Relaxed structures: PbTi0.25Ge0.75O3/NaSbO3 on Ca0.5Pb0.5Zr0.5Ge0.5O3(001)

Each layer is strained to the substrate's lattice, and an alloy is one ordered cell. In a superlattice, the layers' middles were held while the interfaces relaxed.

Bulk PbTi0.25Ge0.75O3, strained in its (001) plane, started from a⁻a⁻c⁻ tilts (PbTi0.25Ge0.75O3), relaxed in r2SCAN:
{"group": "P-1", "cell": {"a": 5.555, "b": 5.555, "c": 7.615, "alpha": 90.0, "beta": 90.0, "gamma": 90.0}, "sites": [["Ge", "1b", 0, 0, 0.5], ["Ge", "1e", 0.5, 0.5, 0], ["Ge", "1h", 0.5, 0.5, 0.5], ["O", "2i", 0.0007, 0.0001, 0.2563], ["O", "2i", 0.2502, 0.2503, 0.5006], ["O", "2i", 0.2503, 0.7497, 0.5005], ["O", "2i", 0.2546, 0.2546, 0.9995], ["O", "2i", 0.2546, 0.7454, 0.9996], ["O", "2i", 0.4988, 0.4999, 0.2531], ["Pb", "2i", 0.0002, 0.5, 0.2537], ["Pb", "2i", 0.4998, 0, 0.7463], ["Ti", "1a", 0, 0, 0]]}

A superlattice of the two layers (10 Ge, 11 Na, 72 O, 13 Pb, 11 Sb and 3 Ti atoms), relaxed in r2SCAN:
120
Lattice="5.555 0 0 0 5.555 0 -0.0004 -0.0002 45.7089" pbc="T T T"
Ge 2.759 2.761 0.07
Sb 5.546 5.548 0.065
O 4.063 1.342 0.221
O 4.205 4.08 0.218
O 0.461 0.09 1.939
Na 5.529 2.661 1.858
O 2.353 2.854 1.867
Na 2.802 5.402 1.862
O 3.959 1.177 3.47
O 4.378 3.965 3.466
Sb 2.782 2.773 3.785
Sb 5.547 5.553 3.834
O 1.185 1.578 4.147
O 1.589 4.351 4.138
Na 2.726 0.181 5.704
O 3.265 2.662 5.709
Na 0.047 2.952 5.708
O 5.053 5.435 5.727
O 1.189 1.579 7.277
O 1.589 4.356 7.277
Sb 0 0 7.622
Sb 2.777 2.777 7.622
O 3.966 1.199 7.967
O 4.366 3.976 7.967
O 0.496 0.115 9.527
Na 5.507 2.597 9.527
O 2.282 2.892 9.527
Na 2.826 5.375 9.527
O 3.966 1.199 11.087
O 4.366 3.976 11.087
Sb 0 0 11.433
Sb 2.777 2.777 11.433
O 1.189 1.579 11.778
O 1.589 4.356 11.778
Na 2.729 0.18 13.338
O 3.273 2.663 13.338
Na 0.048 2.958 13.338
O 5.059 5.44 13.338
O 1.187 1.579 14.886
O 1.59 4.36 14.911
Sb 5.549 0.005 15.232
Sb 2.778 2.775 15.237
O 3.962 1.195 15.579
O 4.365 3.977 15.588
O 0.472 0.143 17.132
Na 5.514 2.617 17.149
O 2.296 2.852 17.138
Na 2.802 5.374 17.127
O 3.958 1.198 18.739
O 4.333 3.994 18.719
Sb 2.764 2.767 19.05
Sb 5.536 5.552 19.022
O 1.562 4.35 19.252
O 1.172 1.593 19.371
O 3.123 2.808 20.978
O 5.373 5.49 20.964
Pb 2.674 0.012 21.153
Na 5.552 2.817 21.182
O 1.462 1.426 22.792
O 1.48 4.152 22.797
Ti 5.441 0.009 22.889
Ge 2.763 2.784 22.884
O 4.18 1.42 22.972
O 4.177 4.146 22.998
O 0.104 0.006 24.841
Pb 2.663 0 24.841
O 2.757 2.771 24.814
Pb 5.491 2.785 24.81
Ge 5.519 0.004 26.685
O 1.423 1.38 26.728
O 4.198 1.404 26.663
Ge 2.74 2.777 26.686
O 1.422 4.174 26.719
O 4.196 4.159 26.656
O 0 5.553 28.537
O 2.845 2.782 28.56
Pb 5.489 2.779 28.552
Pb 2.729 5.553 28.56
Ti 0 0 30.479
O 1.414 1.414 30.476
O 4.14 1.414 30.48
Ge 2.777 2.777 30.479
O 1.414 4.141 30.477
O 4.14 4.141 30.481
O 0.002 0 32.431
Pb 2.778 0 32.411
Pb 0.001 2.777 32.411
O 2.773 2.777 32.406
Ge 0 0 34.286
O 1.39 1.39 34.289
O 4.164 1.39 34.284
Ge 2.777 2.777 34.286
O 1.39 4.165 34.288
O 4.164 4.165 34.283
O 5.552 0 36.142
Pb 2.777 0 36.161
O 2.781 2.778 36.166
Pb 5.554 2.777 36.161
O 1.393 1.425 38.068
O 4.12 1.42 38.128
Ge 2.786 2.775 38.098
O 1.395 4.144 38.065
O 4.116 4.15 38.126
Ti 0.038 5.551 38.092
O 0.046 0.009 40.045
Pb 0.044 2.763 40.026
O 2.651 2.8 40.037
Pb 2.838 5.537 40.02
O 4.155 1.396 41.801
O 4.141 4.186 41.807
Ge 5.554 0 41.896
Ge 2.81 2.774 41.921
O 1.366 1.406 41.997
O 1.365 4.181 42.002
Pb 2.753 -0.001 43.778
O 5.373 0.017 43.774
Pb 0.034 2.784 43.78
O 2.933 2.787 43.818
O 1.342 1.465 45.492
O 1.451 4.2 45.492
